Relaxed structures: I41/amd Sn(101) on P-62m Pd2Si(0001)

4 cells of Sn(101) on 2 of Pd2Si(0001), with [10-1] along [11-20]; the film is strained by −2.8% and −4.1% in the plane and +4.0% along its normal. The learned potential PET-MAD placed the film on the substrate, for up to three pairs of terminations. DFT then relaxed up to 6 Å on each side of the interface, with the rest of the substrate held and the rest of the film rigid, and the same atoms of each slab alone.

The interface (Pd48Si24Sn40), relaxed in r2SCAN+rVV10:
112
Lattice="6.4656 0 0 0 11.1988 0 0 0 40.32" pbc="T T F"
Pd 0.886 1.543 6.913
Pd 4.123 4.059 6.912
Pd 1.451 5.595 6.914
Pd 4.119 7.143 6.913
Pd 0.89 9.659 6.912
Pd 4.684 11.195 6.914
Si 3.231 1.868 7.183
Si 6.463 3.733 7.209
Si 6.464 7.467 7.183
Si 3.231 9.332 7.209
Si 0 0 8.536
Si 3.233 5.599 8.536
Pd 2.513 0.008 8.643
Pd 5.2 2.173 8.643
Pd 1.981 3.42 8.645
Pd 5.746 5.607 8.643
Pd 1.968 7.773 8.643
Pd 5.214 9.02 8.645
Pd 4.76 0 10.361
Pd 0.851 1.479 10.36
Si 3.232 1.868 10.433
Si 0.001 3.735 10.428
Pd 4.088 4.123 10.36
Pd 1.528 5.599 10.361
Pd 4.083 7.078 10.36
Si 6.464 7.468 10.433
Si 3.234 9.334 10.428
Pd 0.855 9.723 10.36
Si 0 0 12.1
Pd 2.544 0 12.1
Pd 5.194 2.203 12.1
Pd 1.961 3.396 12.1
Si 3.233 5.599 12.1
Pd 5.777 5.599 12.1
Pd 1.961 7.802 12.1
Pd 5.194 8.996 12.1
Pd 4.753 0 13.846
Pd 0.856 1.483 13.846
Si 3.233 1.866 13.846
Si 0 3.733 13.846
Pd 4.089 4.116 13.846
Pd 1.52 5.599 13.846
Pd 4.089 7.082 13.846
Si 0 7.466 13.846
Si 3.233 9.332 13.846
Pd 0.856 9.716 13.846
Pd 2.553 0.015 15.575
Pd 5.172 2.181 15.565
Pd 1.955 3.405 15.555
Si 3.229 5.614 15.589
Pd 5.768 5.614 15.576
Pd 1.971 7.796 15.588
Pd 5.218 8.99 15.594
Si 6.461 11.187 15.588
Pd 0.822 1.517 17.277
Si 3.221 1.875 17.261
Si 6.437 3.722 17.266
Pd 4.06 4.096 17.279
Pd 1.48 5.573 17.319
Si 0.032 7.481 17.298
Si 3.275 9.31 17.319
Pd 0.939 9.745 17.336
Pd 4.727 11.183 17.349
Pd 4.132 7.079 17.371
Pd 1.946 7.704 19.049
Pd 2.462 0.303 19.092
Pd 5.229 2.174 19.11
Pd 2.037 3.403 19.112
Pd 5.677 5.351 19.097
Si 3.178 5.608 19.067
Pd 5.384 9.008 19.083
Si 6.45 11.194 19.066
Sn 3.199 9.452 20.668
Sn 6.387 7.26 20.857
Sn 4.059 4.139 21.144
Sn 0.869 1.419 21.171
Sn 3.869 1.215 21.289
Sn 0.599 4.305 21.255
Sn 2.708 6.763 21.91
Sn 5.932 10.034 21.887
Sn 1.985 9.793 23.611
Sn 5.19 6.989 23.694
Sn 5.01 1.473 24.048
Sn 1.751 4.131 24.027
Sn 1.387 1.258 24.792
Sn 4.603 4.313 24.793
Sn 1.441 7.093 24.772
Sn 4.678 9.725 24.756
Sn 3.63 1.398 26.758
Sn 0.397 4.197 26.758
Sn 3.63 6.997 26.758
Sn 0.397 9.797 26.758
Sn 6.436 1.397 27.651
Sn 3.203 4.197 27.651
Sn 6.436 6.997 27.651
Sn 3.203 9.797 27.651
Sn 2.203 1.39 29.601
Sn 5.435 4.189 29.601
Sn 2.203 6.989 29.601
Sn 5.435 9.789 29.601
Sn 4.993 1.39 30.653
Sn 1.76 4.19 30.653
Sn 4.993 6.989 30.653
Sn 1.76 9.789 30.653
Sn 0.967 1.389 32.472
Sn 4.2 4.189 32.472
Sn 0.967 6.988 32.472
Sn 4.2 9.788 32.472
Sn 3.777 1.389 33.483
Sn 0.544 4.189 33.483
Sn 3.777 6.989 33.483
Sn 0.544 9.789 33.483

The strained slab of I41/amd Sn(101) alone (Sn40), relaxed in r2SCAN+rVV10:
40
Lattice="6.4656 0 0 0 11.1988 0 0 0 25.6" pbc="T T F"
Sn 6.341 1.414 6.528
Sn 3.108 4.213 6.529
Sn 6.342 7.013 6.527
Sn 3.11 9.812 6.526
Sn 2.692 1.413 7.562
Sn 5.925 4.214 7.562
Sn 2.692 7.013 7.562
Sn 5.925 9.812 7.563
Sn 5.113 1.413 9.336
Sn 1.879 4.213 9.338
Sn 5.113 7.012 9.336
Sn 1.881 9.812 9.336
Sn 1.423 1.413 10.412
Sn 4.655 4.214 10.412
Sn 1.422 7.013 10.412
Sn 4.655 9.813 10.413
Sn 3.672 1.42 12.351
Sn 0.44 4.219 12.351
Sn 3.672 7.019 12.351
Sn 0.44 9.819 12.351
Sn 0.013 1.419 13.244
Sn 3.246 4.219 13.244
Sn 0.013 7.019 13.244
Sn 3.246 9.819 13.244
Sn 2.245 1.412 15.194
Sn 5.478 4.211 15.194
Sn 2.245 7.011 15.194
Sn 5.478 9.811 15.194
Sn 5.035 1.412 16.245
Sn 1.803 4.212 16.245
Sn 5.035 7.011 16.245
Sn 1.803 9.811 16.245
Sn 1.01 1.411 18.065
Sn 4.243 4.21 18.065
Sn 1.01 7.01 18.065
Sn 4.243 9.81 18.065
Sn 3.82 1.411 19.075
Sn 0.587 4.211 19.075
Sn 3.82 7.011 19.075
Sn 0.587 9.81 19.075

The interface (Pd48Si24Sn40), relaxed in r2SCAN+rVV10:
112
Lattice="6.4656 0 0 0 11.1988 0 0 0 40.32" pbc="T T F"
Si 0 0.002 6.769
Si 3.233 5.601 6.769
Pd 2.461 0 6.896
Pd 5.233 2.133 6.896
Pd 2.002 3.471 6.898
Pd 5.694 5.6 6.896
Pd 2.001 7.732 6.896
Pd 5.235 9.07 6.898
Si 3.232 1.868 8.353
Si 0 3.735 8.357
Si 6.465 7.467 8.353
Si 3.233 9.334 8.357
Pd 4.737 0.002 8.548
Pd 0.864 1.499 8.546
Pd 4.098 4.103 8.546
Pd 1.504 5.601 8.548
Pd 4.097 7.099 8.546
Pd 0.865 9.702 8.546
Si 0 0 10.261
Pd 2.554 0 10.276
Pd 5.186 2.211 10.276
Pd 1.955 3.389 10.276
Si 3.233 5.599 10.261
Pd 5.787 5.6 10.276
Pd 1.953 7.81 10.276
Pd 5.188 8.988 10.276
Pd 4.753 0 11.985
Pd 0.856 1.483 11.985
Si 3.233 1.866 11.985
Si 0 3.733 11.985
Pd 4.089 4.116 11.985
Pd 1.52 5.599 11.985
Pd 4.089 7.082 11.985
Si 0 7.466 11.985
Si 3.233 9.332 11.985
Pd 0.856 9.716 11.985
Si 0 0 13.73
Pd 2.544 0 13.73
Pd 5.194 2.203 13.73
Pd 1.961 3.396 13.73
Si 3.233 5.599 13.73
Pd 5.777 5.599 13.73
Pd 1.961 7.802 13.73
Pd 5.194 8.996 13.73
Si 3.235 1.869 15.359
Si 6.456 3.727 15.377
Si 0.001 7.463 15.363
Si 3.243 9.334 15.365
Pd 0.843 1.493 15.476
Pd 4.09 4.124 15.485
Pd 1.523 5.571 15.483
Pd 4.076 7.083 15.507
Pd 0.88 9.735 15.486
Pd 4.762 11.19 15.485
Pd 2.531 0.102 17.229
Pd 5.165 2.163 17.225
Pd 5.766 5.595 17.239
Pd 1.861 7.733 17.211
Pd 5.286 9.011 17.22
Si 0.021 0.027 17.286
Pd 2.005 3.38 17.254
Si 3.214 5.563 17.284
Si 3.253 9.335 18.467
Si 0.033 3.715 18.618
Si 6.4 7.445 18.708
Si 3.205 1.891 18.794
Pd 4.012 7.118 18.98
Pd 4.748 0.011 19.067
Pd 0.855 1.484 19.139
Pd 4.131 4.097 19.051
Pd 1.513 5.576 19.128
Pd 0.919 9.719 19.058
Sn 5.2 2.15 20.91
Sn 1.792 7.721 20.987
Sn 2.75 10.711 21.04
Sn 6.347 5.01 21.349
Sn 5.92 10.172 21.327
Sn 3.049 4.776 21.45
Sn 4.869 7.512 21.479
Sn 1.721 2.144 21.833
Sn 4.223 1.933 23.831
Sn 0.877 10.347 23.933
Sn 0.898 4.876 24.136
Sn 4.117 7.539 24.222
Sn 0.542 1.973 24.747
Sn 3.721 4.669 24.828
Sn 3.71 10.407 24.845
Sn 0.463 7.633 24.942
Sn 2.691 1.963 26.861
Sn 5.923 4.763 26.861
Sn 2.691 7.562 26.861
Sn 5.923 10.362 26.861
Sn 5.497 1.963 27.754
Sn 2.264 4.763 27.754
Sn 5.497 7.562 27.754
Sn 2.264 10.362 27.754
Sn 1.263 1.955 29.704
Sn 4.496 4.755 29.704
Sn 1.263 7.555 29.704
Sn 4.496 10.354 29.704
Sn 4.054 1.955 30.756
Sn 0.821 4.755 30.756
Sn 4.054 7.555 30.756
Sn 0.821 10.355 30.756
Sn 0.028 1.954 32.575
Sn 3.261 4.754 32.575
Sn 0.028 7.554 32.575
Sn 3.261 10.353 32.575
Sn 2.838 1.955 33.585
Sn 6.071 4.755 33.585
Sn 2.838 7.554 33.585
Sn 6.071 10.354 33.585
